Relaxed structures from a DFT study of InMe3 adsorbed on hydroxylated monoclinic HfO2(-111), with 2.3 terminal OH, 2.3 bridging OH and 2.3 H2O per nm²

They can include metastable forms and reference structures, such as a clean host or a free molecule. Learned potentials proposed many of the starting structures, and made any amorphous part.

A slab (C3H33Hf36InO84), relaxed in r2SCAN+rVV10 with the first 54 atoms held:
157
Lattice="11.8704 0 0 -4.9449 11.0328 0 0 0 32" pbc="T T F"
H 5.781 0.335 5.001
H 0.175 4.016 5.002
H 6.436 7.677 5
H 2.74 1.61 5.149
H 3.403 8.965 5.148
O 3.085 2.509 5.249
H 2.27 3.106 5.204
H 9.008 5.277 5.155
O -2.521 6.178 5.25
H 8.532 6.772 5.204
O 3.746 9.864 5.249
H 2.93 10.46 5.204
O 6.57 0.337 5.549
O 7.226 7.679 5.548
O 0.965 4.016 5.55
H 7.351 2.435 5.778
H 1.745 6.111 5.779
H -3.86 9.795 5.774
O 7.866 3.129 6.224
O 2.26 6.805 6.224
O -3.345 10.486 6.223
O 10.631 0.476 6.784
O 5.026 4.154 6.785
O -0.58 7.831 6.784
O 4.208 0.469 6.934
O -1.397 4.146 6.936
O 4.867 7.824 6.936
Hf 9.511 2.274 7.338
Hf 3.906 5.952 7.338
Hf -1.699 9.63 7.337
Hf 3.778 2.548 7.42
Hf -1.828 6.225 7.42
Hf 4.438 9.903 7.42
O 8.237 0.675 7.487
O 2.632 4.353 7.487
O -2.974 8.031 7.483
Hf 6.253 0.118 7.598
O 1.75 1.951 7.561
Hf 0.649 3.796 7.598
O 8.016 5.628 7.565
Hf 6.913 7.473 7.598
O 2.41 9.307 7.561
Hf 0.501 0.396 7.899
Hf 6.766 4.074 7.9
Hf 1.161 7.751 7.899
O 5.815 2.093 8.199
O 0.21 5.771 8.199
O 6.476 9.449 8.198
O -0.583 2.231 8.48
O 5.682 5.909 8.48
O 0.077 9.586 8.479
O 8.479 3.11 8.806
O 2.873 6.789 8.806
O -2.731 10.466 8.805
O 3.732 2.838 9.457
O -1.869 6.522 9.457
O 4.405 10.197 9.462
O 6.613 0.159 9.84
O 1.012 3.834 9.838
O 7.28 7.529 9.839
O 0.206 0.285 10.022
O 6.465 3.97 10.019
O 0.861 7.648 10.023
Hf 6.133 9.343 10.348
Hf 5.457 1.994 10.354
Hf -0.141 5.672 10.356
O 4.203 0.411 10.618
Hf -0.267 2.287 10.615
O -1.396 4.088 10.61
Hf 5.995 5.973 10.627
O 4.869 7.774 10.605
Hf 0.389 9.646 10.644
O 9.642 1.677 10.801
Hf 8.509 3.487 10.803
O 4.042 5.358 10.809
Hf 2.907 7.161 10.81
O -1.573 9.038 10.816
Hf -2.697 10.838 10.821
Hf 8.38 0.104 11.023
Hf 2.782 3.779 11.034
Hf -2.818 7.452 11.039
O 1.767 1.795 11.403
O 8.029 5.484 11.377
O 2.439 9.156 11.38
O 7.228 1.94 11.561
O 1.63 5.62 11.561
O -3.986 9.297 11.605
O 4.516 2.931 11.928
O -1.091 6.602 11.929
O 5.197 10.293 11.946
O -0.261 2.603 12.63
O 6.009 6.333 12.642
O 0.401 9.972 12.657
O 8.831 3.539 12.925
O 3.251 7.207 12.955
O -2.387 10.899 12.982
O 3.086 11.03 13.148
O 2.423 3.683 13.161
O -3.173 7.339 13.173
Hf 1.463 1.699 13.537
Hf 7.752 5.364 13.507
Hf 2.142 9.046 13.504
Hf 7.591 1.954 13.775
Hf 1.996 5.638 13.796
Hf -3.605 9.296 13.819
O 5.596 1.396 13.908
Hf 4.474 3.234 13.948
O 6.504 3.797 13.856
O 0.009 5.077 13.878
O 0.904 7.477 13.854
Hf 5.144 10.582 13.919
O 0.245 0.115 14.011
Hf -1.127 6.888 13.961
O 6.282 8.773 13.989
Hf -1.274 3.495 14.093
Hf 5.005 7.163 14.158
Hf -0.622 10.855 14.182
O 9.628 1.609 14.418
O 4.042 5.273 14.484
O -1.566 8.939 14.464
O 3.196 1.694 14.616
O 9.496 5.288 14.622
O 3.902 9.018 14.593
O 6.718 6.27 15.146
O 0.394 2.694 15.183
O 1.148 9.974 15.175
H 0.902 3.406 15.611
H 7.257 6.944 15.598
H 1.671 10.7 15.559
O 7.283 1.659 15.837
O 1.668 5.39 15.844
O -3.83 8.754 15.87
O -0.445 6.904 16.149
H 6.01 2.583 16.165
O 5.146 3.116 16.168
H 0.364 6.298 16.189
H -0.082 7.796 16.243
H 10.993 0.57 16.326
H -2.974 8.72 16.314
H 8.091 1.667 16.361
H 5.397 4.022 16.393
H 2.455 5.434 16.396
H 4.476 10.719 16.448
O 4.026 0.139 16.452
H 3.798 1.083 16.499
H 4.239 7.467 16.503
C 5.449 10.908 16.919
H -0.143 11.017 17.001
H 5.409 6.37 17.311
C 4.975 7.369 17.316
In 6.439 9.031 17.454
H 10.167 0.401 17.851
H 4.365 7.47 18.22
H -3.42 8.003 19.028
H -3.279 9.769 19.003
C -3.983 8.937 19.073
H 7.403 8.989 20.05

A slab (C3H33Hf36InO84), relaxed in r2SCAN+rVV10 with the first 54 atoms held:
157
Lattice="11.8704 0 0 -4.9449 11.0328 0 0 0 32" pbc="T T F"
H 5.781 0.335 5.001
H 0.175 4.016 5.002
H 6.436 7.677 5
H 2.74 1.61 5.149
H 3.403 8.965 5.148
O 3.085 2.509 5.249
H 2.27 3.106 5.204
H 9.008 5.277 5.155
O -2.521 6.178 5.25
H 8.532 6.772 5.204
O 3.746 9.864 5.249
H 2.93 10.46 5.204
O 6.57 0.337 5.549
O 7.226 7.679 5.548
O 0.965 4.016 5.55
H 7.351 2.435 5.778
H 1.745 6.111 5.779
H -3.86 9.795 5.774
O 7.866 3.129 6.224
O 2.26 6.805 6.224
O -3.345 10.486 6.223
O 10.631 0.476 6.784
O 5.026 4.154 6.785
O -0.58 7.831 6.784
O 4.208 0.469 6.934
O -1.397 4.146 6.936
O 4.867 7.824 6.936
Hf 9.511 2.274 7.338
Hf 3.906 5.952 7.338
Hf -1.699 9.63 7.337
Hf 3.778 2.548 7.42
Hf -1.828 6.225 7.42
Hf 4.438 9.903 7.42
O 8.237 0.675 7.487
O 2.632 4.353 7.487
O -2.974 8.031 7.483
Hf 6.253 0.118 7.598
O 1.75 1.951 7.561
Hf 0.649 3.796 7.598
O 8.016 5.628 7.565
Hf 6.913 7.473 7.598
O 2.41 9.307 7.561
Hf 0.501 0.396 7.899
Hf 6.766 4.074 7.9
Hf 1.161 7.751 7.899
O 5.815 2.093 8.199
O 0.21 5.771 8.199
O 6.476 9.449 8.198
O -0.583 2.231 8.48
O 5.682 5.909 8.48
O 0.077 9.586 8.479
O 8.479 3.11 8.806
O 2.873 6.789 8.806
O -2.731 10.466 8.805
O 3.748 2.864 9.453
O -1.861 6.54 9.463
O 4.408 10.223 9.457
O 6.625 0.164 9.837
O 1.016 3.859 9.844
O 7.287 7.52 9.841
O 0.199 0.294 10.026
O 6.47 3.974 10.023
O 0.865 7.649 10.024
Hf 5.469 1.993 10.355
Hf -0.153 5.679 10.361
Hf 6.127 9.351 10.357
O 4.861 7.766 10.544
O 4.202 0.416 10.569
Hf -0.266 2.305 10.638
O -1.408 4.09 10.569
Hf 6.001 5.978 10.614
Hf 0.392 9.656 10.621
Hf 8.514 3.487 10.814
O 4.046 5.368 10.844
Hf 2.913 7.183 10.8
O -1.558 9.04 10.833
Hf -2.703 10.849 10.801
O 9.661 1.677 10.861
Hf 8.395 0.094 11.041
Hf 2.793 3.777 11.027
Hf -2.813 7.46 11.055
O 1.772 1.82 11.366
O 8.032 5.489 11.389
O 2.423 9.17 11.387
O 7.238 1.94 11.566
O 1.63 5.632 11.595
O -3.971 9.296 11.569
O 4.498 2.893 11.933
O -1.099 6.565 11.96
O 5.129 10.18 11.953
O -0.215 2.749 12.644
O 6.042 6.426 12.624
O 0.432 10.059 12.629
O 3.257 7.26 12.921
O -2.34 10.933 12.919
O 8.864 3.571 12.951
O 8.039 0.015 13.196
O 2.442 3.693 13.178
O -3.18 7.386 13.205
Hf 1.492 1.703 13.491
Hf 7.758 5.398 13.5
Hf 2.152 9.083 13.516
O 0.187 0.156 13.584
O 6.486 3.839 13.732
Hf 2.003 5.676 13.726
Hf 7.609 1.995 13.787
O 0.907 7.513 13.81
Hf -3.589 9.385 13.783
O 5.628 1.435 13.962
Hf 4.475 3.24 13.961
Hf -1.121 6.934 14.009
Hf 5.151 10.608 13.977
O 0.067 5.098 14.067
Hf 5.005 7.21 14.111
O 6.343 8.787 14.137
Hf -0.609 10.883 14.11
Hf -1.263 3.521 14.168
O 9.648 1.629 14.43
O -1.544 8.973 14.422
O 3.978 5.343 14.475
O 3.235 1.658 14.62
O -2.389 5.346 14.604
O 3.888 8.99 14.637
O 0.405 2.479 15.161
O 6.573 6.184 15.202
O 1.044 9.999 15.204
O -3.59 10.085 15.738
H 1.566 10.666 15.676
O 7.344 1.94 15.848
H 0.914 2.903 15.857
H 7.072 6.665 15.876
O 1.724 5.777 15.954
H 10.948 0.788 16.142
O 5.211 3.407 16.106
H 5.549 4.318 16.116
H 6.846 10.501 16.115
O 5.889 10.86 16.091
H 6.035 2.825 16.174
H 0.851 6.277 16.158
O -0.532 6.984 16.152
H -0.317 7.915 16.302
H 8.139 1.937 16.389
H -0.727 4.211 16.393
H -2.977 9.715 16.375
H 9.37 3.849 16.578
H 2.421 6.039 16.562
H 8.289 7.654 16.826
C -1.557 4.048 17.089
H -1.293 3.226 17.755
C 8.329 7.138 17.791
In -1.633 6.088 17.935
H 7.496 6.434 17.863
H 8.192 7.895 18.565
H 0.805 6.046 19.215
C -0.127 6.574 19.428
H 0.077 7.646 19.439
H -0.451 6.286 20.429

A slab (C3H33Hf36InO84), relaxed in r2SCAN+rVV10 with the first 54 atoms held:
157
Lattice="11.8704 0 0 -4.9449 11.0328 0 0 0 32" pbc="T T F"
H 5.781 0.335 5.001
H 0.175 4.016 5.002
H 6.436 7.677 5
H 2.74 1.61 5.149
H 3.403 8.965 5.148
O 3.085 2.509 5.249
H 2.27 3.106 5.204
H 9.008 5.277 5.155
O -2.521 6.178 5.25
H 8.532 6.772 5.204
O 3.746 9.864 5.249
H 2.93 10.46 5.204
O 6.57 0.337 5.549
O 7.226 7.679 5.548
O 0.965 4.016 5.55
H 7.351 2.435 5.778
H 1.745 6.111 5.779
H -3.86 9.795 5.774
O 7.866 3.129 6.224
O 2.26 6.805 6.224
O -3.345 10.486 6.223
O 10.631 0.476 6.784
O 5.026 4.154 6.785
O -0.58 7.831 6.784
O 4.208 0.469 6.934
O -1.397 4.146 6.936
O 4.867 7.824 6.936
Hf 9.511 2.274 7.338
Hf 3.906 5.952 7.338
Hf -1.699 9.63 7.337
Hf 3.778 2.548 7.42
Hf -1.828 6.225 7.42
Hf 4.438 9.903 7.42
O 8.237 0.675 7.487
O 2.632 4.353 7.487
O -2.974 8.031 7.483
Hf 6.253 0.118 7.598
O 1.75 1.951 7.561
Hf 0.649 3.796 7.598
O 8.016 5.628 7.565
Hf 6.913 7.473 7.598
O 2.41 9.307 7.561
Hf 0.501 0.396 7.899
Hf 6.766 4.074 7.9
Hf 1.161 7.751 7.899
O 5.815 2.093 8.199
O 0.21 5.771 8.199
O 6.476 9.449 8.198
O -0.583 2.231 8.48
O 5.682 5.909 8.48
O 0.077 9.586 8.479
O 8.479 3.11 8.806
O 2.873 6.789 8.806
O -2.731 10.466 8.805
O 3.744 2.861 9.463
O -1.858 6.546 9.457
O 4.408 10.219 9.453
O 6.621 0.181 9.844
O 1.022 3.843 9.841
O 7.285 7.519 9.837
O 0.205 0.296 10.023
O 6.471 3.971 10.024
O 0.859 7.65 10.026
Hf 5.452 2.001 10.361
Hf -0.138 5.674 10.357
Hf 6.129 9.349 10.355
O -1.404 4.088 10.543
O 4.197 0.413 10.569
Hf -0.264 2.3 10.614
Hf 5.997 5.978 10.621
O 4.863 7.771 10.569
Hf 0.394 9.66 10.638
O 9.651 1.69 10.845
Hf 8.518 3.505 10.8
O 4.047 5.363 10.833
Hf 2.902 7.172 10.801
Hf -2.697 10.842 10.814
O -1.55 9.032 10.86
Hf 8.398 0.099 11.027
Hf -2.815 7.449 11.041
Hf 2.793 3.783 11.055
O 1.766 1.811 11.389
O 8.028 5.493 11.387
O 2.432 9.175 11.366
O 7.235 1.954 11.595
O 1.633 5.619 11.569
O -3.972 9.295 11.566
O 5.159 10.248 11.933
O 4.506 2.887 11.96
O -1.136 6.502 11.953
O -0.223 2.748 12.624
O 6.037 6.381 12.63
O 0.445 10.104 12.644
O 8.862 3.582 12.921
O 3.265 7.255 12.92
O -2.347 10.926 12.951
O 8.048 0.015 13.179
O 2.425 3.708 13.205
O -3.171 7.37 13.196
Hf 1.492 1.72 13.5
Hf 7.758 5.405 13.516
Hf 2.153 9.058 13.491
O 0.847 7.511 13.585
O 0.22 0.161 13.732
Hf 7.608 1.998 13.727
O 6.512 3.836 13.811
Hf 2.016 5.707 13.783
Hf -3.602 9.35 13.787
Hf 4.484 3.256 14.01
Hf -1.114 6.93 13.977
O 6.289 8.791 13.962
Hf 5.136 10.596 13.961
O 5.672 1.419 14.066
Hf -1.26 3.532 14.111
O 0.078 5.109 14.136
Hf 4.997 7.205 14.111
Hf -0.603 10.876 14.167
O 4.061 5.295 14.422
O -1.562 8.983 14.43
O 9.583 1.666 14.476
O 3.216 1.668 14.603
O -2.377 5.312 14.637
O 3.895 9.013 14.62
O 0.308 2.506 15.203
O 6.65 6.322 15.204
O 1.065 9.835 15.161
O 2.014 6.405 15.739
H 7.172 6.989 15.676
O -3.865 9.296 15.848
H 0.807 2.987 15.876
H 1.576 10.259 15.856
O 7.329 2.098 15.955
H 11.154 0.64 16.117
H 0.579 6.823 16.116
O -0.377 7.182 16.091
H -0.262 8.143 16.143
O 5.871 10.763 16.106
H 6.456 2.596 16.159
O 5.071 3.303 16.152
H 6.696 10.181 16.174
H 5.284 4.234 16.305
H 4.872 0.52 16.399
H 2.629 6.036 16.376
H -3.071 9.295 16.389
H 3.094 0.175 16.572
H 8.024 2.359 16.565
H 2.022 3.976 16.835
C 4.036 0.364 17.089
C 2.065 3.459 17.8
H -0.657 10.572 17.756
In 3.972 2.404 17.935
H 1.231 2.757 17.876
H 1.933 4.217 18.574
H 6.395 2.293 19.239
C 5.491 2.88 19.418
H 5.753 3.939 19.376
H 5.147 2.663 20.43

A slab (C3H33Hf36InO84), relaxed in r2SCAN+rVV10 with the first 54 atoms held:
157
Lattice="11.8704 0 0 -4.9449 11.0328 0 0 0 32" pbc="T T F"
H 5.781 0.335 5.001
H 0.175 4.016 5.002
H 6.436 7.677 5
H 2.74 1.61 5.149
H 3.403 8.965 5.148
O 3.085 2.509 5.249
H 2.27 3.106 5.204
H 9.008 5.277 5.155
O -2.521 6.178 5.25
H 8.532 6.772 5.204
O 3.746 9.864 5.249
H 2.93 10.46 5.204
O 6.57 0.337 5.549
O 7.226 7.679 5.548
O 0.965 4.016 5.55
H 7.351 2.435 5.778
H 1.745 6.111 5.779
H -3.86 9.795 5.774
O 7.866 3.129 6.224
O 2.26 6.805 6.224
O -3.345 10.486 6.223
O 10.631 0.476 6.784
O 5.026 4.154 6.785
O -0.58 7.831 6.784
O 4.208 0.469 6.934
O -1.397 4.146 6.936
O 4.867 7.824 6.936
Hf 9.511 2.274 7.338
Hf 3.906 5.952 7.338
Hf -1.699 9.63 7.337
Hf 3.778 2.548 7.42
Hf -1.828 6.225 7.42
Hf 4.438 9.903 7.42
O 8.237 0.675 7.487
O 2.632 4.353 7.487
O -2.974 8.031 7.483
Hf 6.253 0.118 7.598
O 1.75 1.951 7.561
Hf 0.649 3.796 7.598
O 8.016 5.628 7.565
Hf 6.913 7.473 7.598
O 2.41 9.307 7.561
Hf 0.501 0.396 7.899
Hf 6.766 4.074 7.9
Hf 1.161 7.751 7.899
O 5.815 2.093 8.199
O 0.21 5.771 8.199
O 6.476 9.449 8.198
O -0.583 2.231 8.48
O 5.682 5.909 8.48
O 0.077 9.586 8.479
O 8.479 3.11 8.806
O 2.873 6.789 8.806
O -2.731 10.466 8.805
O 3.742 2.857 9.46
O -1.861 6.532 9.458
O 4.4 10.214 9.457
O 6.621 0.164 9.838
O 1.016 3.849 9.84
O 7.28 7.514 9.836
O 0.202 0.297 10.023
O 6.47 3.97 10.023
O 0.866 7.646 10.024
Hf 5.463 1.996 10.36
Hf -0.14 5.671 10.357
Hf 6.12 9.351 10.357
O 4.204 0.414 10.587
Hf -0.267 2.303 10.63
O -1.403 4.092 10.584
Hf 6.001 5.971 10.616
O 4.863 7.767 10.588
Hf 0.396 9.65 10.616
O 9.654 1.684 10.838
Hf 8.513 3.486 10.815
O 4.042 5.361 10.822
Hf 2.905 7.163 10.811
O -1.558 9.037 10.823
Hf -2.703 10.844 10.803
Hf 8.392 0.103 11.04
Hf 2.79 3.781 11.042
Hf -2.818 7.458 11.033
O 1.765 1.815 11.379
O 8.038 5.483 11.391
O 2.435 9.161 11.39
O 7.237 1.942 11.573
O 1.623 5.614 11.594
O -3.976 9.294 11.556
O 4.506 2.907 11.945
O -1.093 6.577 11.946
O 5.155 10.255 11.936
O 6.022 6.344 12.625
O 0.434 10.035 12.622
O -0.232 2.717 12.65
O 3.24 7.225 12.94
O -2.359 10.91 12.923
O 8.862 3.556 12.961
O 8.036 0.005 13.194
O 2.444 3.691 13.197
O -3.175 7.372 13.174
Hf 1.494 1.698 13.498
Hf 7.752 5.389 13.512
Hf 2.153 9.062 13.513
O 0.23 0.129 13.748
Hf 7.613 1.982 13.808
O 6.499 3.832 13.811
Hf 1.993 5.652 13.81
O 0.898 7.503 13.8
Hf -3.612 9.336 13.784
O 5.628 1.424 13.949
O 6.279 8.771 13.934
Hf 4.482 3.234 13.98
O 0.034 5.108 14.049
Hf -1.131 6.926 13.962
Hf 5.137 10.588 13.968
Hf 5 7.19 14.098
Hf -0.605 10.873 14.087
Hf -1.257 3.509 14.168
O -1.566 8.994 14.444
O 9.648 1.615 14.459
O 4.024 5.314 14.5
O 3.226 1.627 14.624
O -2.38 5.348 14.605
O 3.882 8.983 14.637
O 0.4 2.501 15.144
O 6.651 6.319 15.197
O 1.024 9.97 15.203
H 7.17 6.998 15.657
H 1.545 10.625 15.693
O -3.901 9.179 15.842
O 7.32 1.863 15.861
H 0.886 2.754 15.943
O 1.759 5.633 15.956
O 5.176 3.284 16.139
O -0.428 7.189 16.135
H -0.18 8.128 16.124
O 5.856 10.667 16.121
H 11.135 0.54 16.192
H 6.018 2.716 16.186
H 0.434 6.702 16.2
H 6.678 10.077 16.178
H 5.479 4.195 16.265
H 2.632 5.757 16.347
H 8.101 1.909 16.419
H -3.114 9.189 16.393
H 10.445 3.131 16.737
H -1.811 4.89 16.782
H 2.698 2.572 16.939
C -1.315 4.071 17.299
C 2.035 2.678 17.799
In 0.785 4.489 17.819
H 1.429 1.771 17.884
H 10.013 3.905 18.235
H 2.676 2.728 18.682
H 0.699 7.016 18.9
H 2.331 6.357 19.122
C 1.265 6.122 19.162
H 1.022 5.856 20.192

A slab (H24Hf36O84), relaxed in r2SCAN+rVV10 with the first 54 atoms held:
144
Lattice="11.8704 0 0 -4.9449 11.0328 0 0 0 28" pbc="T T F"
H 5.781 0.335 5.001
H 0.175 4.016 5.002
H 6.436 7.677 5
H 2.74 1.61 5.149
H 3.403 8.965 5.148
O 3.085 2.509 5.249
H 2.27 3.106 5.204
H 9.008 5.277 5.155
O -2.521 6.178 5.25
H 8.532 6.772 5.204
O 3.746 9.864 5.249
H 2.93 10.46 5.204
O 6.57 0.337 5.549
O 0.965 4.016 5.55
O 7.226 7.679 5.548
H 7.351 2.435 5.778
H 1.745 6.111 5.779
H -3.86 9.795 5.774
O 7.866 3.129 6.224
O 2.26 6.805 6.224
O -3.345 10.486 6.223
O 10.631 0.476 6.784
O 5.026 4.154 6.785
O -0.58 7.831 6.784
O 4.208 0.469 6.934
O -1.397 4.146 6.936
O 4.867 7.824 6.936
Hf 9.511 2.274 7.338
Hf 3.906 5.952 7.338
Hf -1.699 9.63 7.337
Hf 3.778 2.548 7.42
Hf -1.828 6.225 7.42
Hf 4.438 9.903 7.42
O 8.237 0.675 7.487
O 2.632 4.353 7.487
O -2.974 8.031 7.483
Hf 6.253 0.118 7.598
O 1.75 1.951 7.561
Hf 0.649 3.796 7.598
O 8.016 5.628 7.565
Hf 6.913 7.473 7.598
O 2.41 9.307 7.561
Hf 0.501 0.396 7.899
Hf 6.766 4.074 7.9
Hf 1.161 7.751 7.899
O 5.815 2.093 8.199
O 0.21 5.771 8.199
O 6.476 9.449 8.198
O -0.583 2.231 8.48
O 5.682 5.909 8.48
O 0.077 9.586 8.479
O 8.479 3.11 8.806
O 2.873 6.789 8.806
O -2.731 10.466 8.805
O 3.73 2.833 9.459
O -1.872 6.515 9.46
O 4.4 10.189 9.455
O 6.608 0.161 9.836
O 1.009 3.833 9.842
O 7.28 7.513 9.835
O 0.205 0.288 10.018
O 6.467 3.968 10.018
O 0.863 7.648 10.022
Hf 6.141 9.337 10.338
Hf 5.454 1.992 10.356
Hf -0.145 5.673 10.358
O 4.205 0.411 10.634
Hf -0.268 2.285 10.618
O -1.395 4.087 10.63
Hf 6 5.963 10.62
O 4.875 7.772 10.621
Hf 0.389 9.644 10.646
O 9.636 1.68 10.79
Hf 8.508 3.485 10.811
O 4.039 5.358 10.801
Hf 2.907 7.163 10.806
O -1.568 9.037 10.816
Hf -2.701 10.833 10.825
Hf 8.373 0.107 11.009
Hf 2.781 3.778 11.036
Hf -2.819 7.454 11.045
O 1.761 1.793 11.412
O 8.031 5.474 11.401
O 2.442 9.158 11.38
O 7.223 1.94 11.567
O 1.631 5.622 11.564
O -3.981 9.294 11.576
O 4.522 2.943 11.932
O -1.084 6.614 11.93
O 5.199 10.32 11.91
O -0.286 2.564 12.644
O 6.002 6.286 12.635
O 0.415 9.967 12.661
O 8.823 3.517 12.947
O 3.24 7.218 12.95
O -2.399 10.894 12.996
O 3.095 11.025 13.139
O 2.419 3.678 13.16
O -3.175 7.33 13.172
Hf 1.454 1.688 13.55
Hf 7.741 5.368 13.541
Hf 2.146 9.045 13.515
Hf 7.585 1.943 13.789
Hf 1.985 5.634 13.791
O 5.591 1.397 13.902
O 6.505 3.798 13.906
O -0.005 5.066 13.859
O 0.91 7.472 13.879
O 6.264 8.763 13.852
Hf -3.611 9.282 13.86
Hf 5.152 10.57 13.868
Hf 4.467 3.233 13.952
Hf -1.135 6.886 13.963
O 0.233 0.107 14.052
Hf -1.277 3.481 14.108
Hf 5.007 7.169 14.105
Hf -0.624 10.844 14.179
O -1.531 8.931 14.446
O 9.62 1.577 14.49
O 4.024 5.286 14.494
O 3.195 1.696 14.621
O 9.49 5.281 14.635
O 3.924 9.024 14.632
O 0.4 2.705 15.187
O 6.665 6.353 15.182
O 1.16 9.981 15.174
H 0.906 3.437 15.589
H 7.196 7.094 15.575
H 1.681 10.711 15.555
O 1.637 5.316 15.835
O -3.869 8.673 15.79
O 7.246 1.63 15.851
H 5.984 2.574 16.171
O 5.135 3.13 16.18
H 0.341 6.263 16.195
O -0.455 6.881 16.157
H -0.081 7.768 16.246
H -3.062 8.626 16.311
O 4.052 0.147 16.449
H 8.053 1.67 16.373
H 5.428 4.034 16.363
H 2.43 5.316 16.378
H 3.787 1.083 16.469
H 4.86 0.047 16.963

The free adsorbate (C3H9In), relaxed in r2SCAN+rVV10:
13
C3H9In
In 0 0 -0.006
C -1.16 -1.791 -0.398
H -1.413 -1.858 -1.457
H -2.097 -1.746 0.16
H -0.627 -2.694 -0.103
C 1.792 -0.119 1.21
H 2.472 -0.87 0.804
H 1.53 -0.429 2.223
H 2.313 0.836 1.263
C -0.631 1.91 -0.817
H 0.106 2.26 -1.543
H -1.599 1.844 -1.311
H -0.687 2.657 -0.024
